Relaxed crystal structures

MgZnNiPtS4 (P4/nmm), relaxed in r2SCAN+rVV10:
{"group": "P4/nmm", "origin": 2, "cell": {"a": 3.609, "c": 19.829}, "sites": [["Mg", "2c", 0.25, 0.25, 0.434], ["Zn", "2c", 0.25, 0.25, 0.6949], ["Ni", "2a", 0.75, 0.25, 0], ["Pt", "2c", 0.25, 0.25, 0.1803], ["S", "2c", 0.25, 0.25, 0.0653], ["S", "2c", 0.25, 0.25, 0.3019], ["S", "2c", 0.25, 0.25, 0.5665], ["S", "2c", 0.25, 0.25, 0.815]]}

MgZnNiPtS4 (Pmm2), relaxed in r2SCAN+rVV10:
{"group": "Pmm2", "cell": {"a": 3.674, "b": 3.54, "c": 11.638}, "sites": [["Pt", "1c", 0.5, 0, 0], ["S", "1a", 0, 0, 0.1255], ["Zn", "1b", 0, 0.5, 0.2487], ["S", "1d", 0.5, 0.5, 0.3666], ["Ni", "1c", 0.5, 0, 0.486], ["S", "1d", 0.5, 0.5, 0.6053], ["Mg", "1b", 0, 0.5, 0.7372], ["S", "1a", 0, 0, 0.8738]]}

MgZnPt2S4 (P-4m2), relaxed in r2SCAN+rVV10:
{"group": "P-4m2", "cell": {"a": 3.68, "c": 11.636}, "sites": [["Mg", "1a", 0, 0, 0], ["Zn", "1d", 0, 0, 0.5], ["Pt", "2f", 0.5, 0.5, 0.257], ["S", "2g", 0, 0.5, 0.1309], ["S", "2g", 0, 0.5, 0.3827]]}

MgZnNiPtS4 (Pc), relaxed in r2SCAN+rVV10:
{"group": "Pc", "cell": {"a": 12.02, "b": 3.524, "c": 6.703, "beta": 99.74}, "sites": [["Mg", "2a", 0, 0.2321, 0], ["Zn", "2a", 0.2823, 0.2561, 0.4641], ["Ni", "2a", 0.7528, 0.2051, 0.2154], ["Pt", "2a", 0.5103, 0.282, 0.3462], ["S", "2a", 0.0999, 0.2668, 0.3486], ["S", "2a", 0.3728, 0.224, 0.7898], ["S", "2a", 0.637, 0.2115, 0.9017], ["S", "2a", 0.8482, 0.2745, 0.5608]]}

NiS (P4/nmm), relaxed in r2SCAN+rVV10:
{"group": "P4/nmm", "origin": 2, "cell": {"a": 3.734, "c": 4.635}, "sites": [["Ni", "2a", 0.75, 0.25, 0], ["S", "2c", 0.25, 0.25, 0.2477]]}

MgZnNiPtS4 (Pm), relaxed in r2SCAN+rVV10:
{"group": "Pm", "cell": {"a": 3.579, "b": 3.575, "c": 108.878, "beta": 90.23}, "sites": [["Mg", "1a", 0, 0, 0], ["Mg", "1a", 0.0044, 0, 0.0487], ["Mg", "1a", 0.0101, 0, 0.0972], ["Mg", "1a", 0.0157, 0, 0.1456], ["Mg", "1a", 0.0207, 0, 0.1941], ["Mg", "1b", 0.4999, 0.5, 0.9763], ["Mg", "1b", 0.5019, 0.5, 0.0245], ["Mg", "1b", 0.5072, 0.5, 0.073], ["Mg", "1b", 0.5129, 0.5, 0.1214], ["Mg", "1b", 0.5184, 0.5, 0.1699], ["Zn", "1a", 0.5021, 0, 0.679], ["Zn", "1a", 0.5087, 0, 0.7317], ["Zn", "1a", 0.5153, 0, 0.7843], ["Zn", "1a", 0.5219, 0, 0.837], ["Zn", "1a", 0.5283, 0, 0.8896], ["Zn", "1b", 0.0053, 0.5, 0.7054], ["Zn", "1b", 0.012, 0.5, 0.758], ["Zn", "1b", 0.0186, 0.5, 0.8106], ["Zn", "1b", 0.0251, 0.5, 0.8633], ["Zn", "1b", 0.0291, 0.5, 0.9159], ["Ni", "1a", 0.0246, 0, 0.2389], ["Ni", "1a", 0.0261, 0, 0.2821], ["Ni", "1a", 0.0281, 0, 0.3255], ["Ni", "1a", 0.051, 0, 0.3689], ["Ni", "1a", 0.5365, 0, 0.9412], ["Ni", "1b", 0.5215, 0.5, 0.2169], ["Ni", "1b", 0.5245, 0.5, 0.2604], ["Ni", "1b", 0.5276, 0.5, 0.3038], ["Ni", "1b", 0.5303, 0.5, 0.3471], ["Ni", "1b", 0.6603, 0.5, 0.3886], ["Pt", "1a", 0.4687, 0, 0.4052], ["Pt", "1a", 0.4712, 0, 0.4602], ["Pt", "1a", 0.4796, 0, 0.515], ["Pt", "1a", 0.4873, 0, 0.5699], ["Pt", "1a", 0.4951, 0, 0.6248], ["Pt", "1b", 0.9697, 0.5, 0.4327], ["Pt", "1b", 0.9755, 0.5, 0.4876], ["Pt", "1b", 0.9834, 0.5, 0.5425], ["Pt", "1b", 0.9912, 0.5, 0.5974], ["Pt", "1b", 0.9986, 0.5, 0.6521], ["S", "1a", 0.0005, 0, 0.666], ["S", "1a", 0.0019, 0, 0.025], ["S", "1a", 0.0016, 0, 0.9764], ["S", "1a", 0.0072, 0, 0.0734], ["S", "1a", 0.007, 0, 0.7185], ["S", "1a", 0.0129, 0, 0.1219], ["S", "1a", 0.0137, 0, 0.7711], ["S", "1a", 0.0185, 0, 0.1703], ["S", "1a", 0.0202, 0, 0.8238], ["S", "1a", 0.0261, 0, 0.2177], ["S", "1a", 0.0264, 0, 0.2605], ["S", "1a", 0.0265, 0, 0.3472], ["S", "1a", 0.0267, 0, 0.8764], ["S", "1a", 0.0298, 0, 0.3039], ["S", "1a", 0.0379, 0, 0.9291], ["S", "1a", 0.9695, 0, 0.419], ["S", "1a", 0.9696, 0, 0.4465], ["S", "1a", 0.9731, 0, 0.4739], ["S", "1a", 0.9778, 0, 0.5013], ["S", "1a", 0.9813, 0, 0.5288], ["S", "1a", 0.9856, 0, 0.5562], ["S", "1a", 0.9891, 0, 0.5837], ["S", "1a", 0.9934, 0, 0.6111], ["S", "1a", 0.9967, 0, 0.3904], ["S", "1a", 0.9968, 0, 0.6386], ["S", "1b", 0.5001, 0.5, 0.0008], ["S", "1b", 0.4999, 0.5, 0.3685], ["S", "1b", 0.5037, 0.5, 0.6922], ["S", "1b", 0.5045, 0.5, 0.0492], ["S", "1b", 0.5101, 0.5, 0.0977], ["S", "1b", 0.5104, 0.5, 0.7448], ["S", "1b", 0.5158, 0.5, 0.1461], ["S", "1b", 0.517, 0.5, 0.7974], ["S", "1b", 0.5211, 0.5, 0.1948], ["S", "1b", 0.5235, 0.5, 0.8501], ["S", "1b", 0.526, 0.5, 0.2388], ["S", "1b", 0.5282, 0.5, 0.2822], ["S", "1b", 0.5285, 0.5, 0.9027], ["S", "1b", 0.5313, 0.5, 0.3255], ["S", "1b", 0.5801, 0.5, 0.9518]]}

PtS (R-3m), relaxed in r2SCAN+rVV10:
{"group": "R-3m", "cell": {"a": 3.601, "c": 20.031}, "sites": [["Pt", "6c", 0, 0, 0.2091], ["S", "6c", 0, 0, 0.4067]]}

MgZnNiPtS4 (P1), relaxed in r2SCAN+rVV10:
{"group": "P1", "cell": {"a": 3.513, "b": 6.692, "c": 12.067, "alpha": 102.66, "beta": 91.02, "gamma": 93.95}, "sites": [["Mg", "1a", 0, 0, 0], ["Mg", "1a", 0.4636, 0.5013, 0.0109], ["Zn", "1a", 0.4202, 0.557, 0.7578], ["Zn", "1a", 0.6237, 0.0656, 0.7138], ["Ni", "1a", 0.0383, 0.7732, 0.2511], ["Ni", "1a", 0.4545, 0.2757, 0.245], ["Pt", "1a", 0.0303, 0.6664, 0.4898], ["Pt", "1a", 0.6317, 0.1786, 0.4919], ["S", "1a", 0.1151, 0.1009, 0.3656], ["S", "1a", 0.1521, 0.2487, 0.6347], ["S", "1a", 0.5107, 0.6015, 0.3599], ["S", "1a", 0.5116, 0.145, 0.8995], ["S", "1a", 0.5262, 0.9037, 0.1441], ["S", "1a", 0.546, 0.7344, 0.619], ["S", "1a", 0.9499, 0.6358, 0.8864], ["S", "1a", 0.9768, 0.4138, 0.1488]]}

NiS (F-43m), relaxed in r2SCAN+rVV10:
{"group": "F-43m", "cell": {"a": 4.984}, "sites": [["Ni", "4a", 0, 0, 0], ["S", "4c", 0.25, 0.25, 0.25]]}

MgZnNiPtS4 (P42mc), relaxed in r2SCAN+rVV10:
{"group": "P4_2mc", "cell": {"a": 3.722, "c": 22.272}, "sites": [["Pt", "2a", 0, 0, 0], ["S", "2c", 0, 0.5, 0.5656], ["Zn", "2b", 0.5, 0.5, 0.1267], ["S", "2c", 0, 0.5, 0.1881], ["Mg", "2a", 0, 0, 0.2571], ["S", "2c", 0, 0.5, 0.8253], ["Ni", "2b", 0.5, 0.5, 0.3793], ["S", "2c", 0, 0.5, 0.4355]]}

Zn2NiPtS4 (P42nm), relaxed in r2SCAN+rVV10:
{"group": "P4_2nm", "cell": {"a": 5.246, "c": 21.547}, "sites": [["Zn", "2a", 0, 0, 0], ["Zn", "2a", 0, 0, 0.4972], ["Zn", "4b", 0, 0.5, 0.1266], ["Ni", "2a", 0, 0, 0.2572], ["Ni", "2a", 0, 0, 0.7365], ["Pt", "4b", 0, 0.5, 0.3672], ["S", "4c", 0.2324, 0.2324, 0.8005], ["S", "4c", 0.2332, 0.2332, 0.19], ["S", "4c", 0.247, 0.247, 0.5621], ["S", "4c", 0.2473, 0.2473, 0.9354]]}

MgZnNiPtS4 (P42nm), relaxed in r2SCAN:
{"group": "P4_2nm", "cell": {"a": 5.312, "c": 22.039}, "sites": [["Mg", "4b", 0, 0.5, 0], ["Zn", "2a", 0, 0, 0.1303], ["Zn", "2a", 0, 0, 0.6325], ["Ni", "2a", 0, 0, 0.386], ["Ni", "2a", 0, 0, 0.8658], ["Pt", "4b", 0, 0.5, 0.259], ["S", "4c", 0.2333, 0.2333, 0.324], ["S", "4c", 0.2344, 0.2344, 0.9316], ["S", "4c", 0.2479, 0.2479, 0.1929], ["S", "4c", 0.2477, 0.2477, 0.5696]]}

MgZnNiPtS4 (P-1), relaxed in r2SCAN+rVV10:
{"group": "P-1", "cell": {"a": 3.629, "b": 6.47, "c": 25.246, "alpha": 93.81, "beta": 93.54, "gamma": 97.09}, "sites": [["Mg", "2i", 0.0518, 0.3481, 0.053], ["Mg", "2i", 0.1823, 0.5483, 0.8144], ["Zn", "2i", 0.4588, 0.8562, 0.0909], ["Zn", "2i", 0.4517, 0.9492, 0.238], ["Ni", "2i", 0.0188, 0.8994, 0.5577], ["Ni", "2i", 0.0516, 0.7037, 0.6747], ["Pt", "2i", 0.445, 0.7884, 0.3304], ["Pt", "2i", 0.478, 0.5983, 0.4412], ["S", "2i", 0.0019, -0.0005, 0.3593], ["S", "2i", 0.0036, 0.1727, 0.243], ["S", "2i", 0.037, 0.8012, 0.4738], ["S", "2i", 0.0795, 0.6049, 0.5912], ["S", "2i", 0.0912, 0.2836, 0.9572], ["S", "2i", 0.1173, 0.4079, 0.7066], ["S", "2i", 0.3694, 0.6954, 0.1712], ["S", "2i", 0.4506, 0.7839, 0.8949]]}
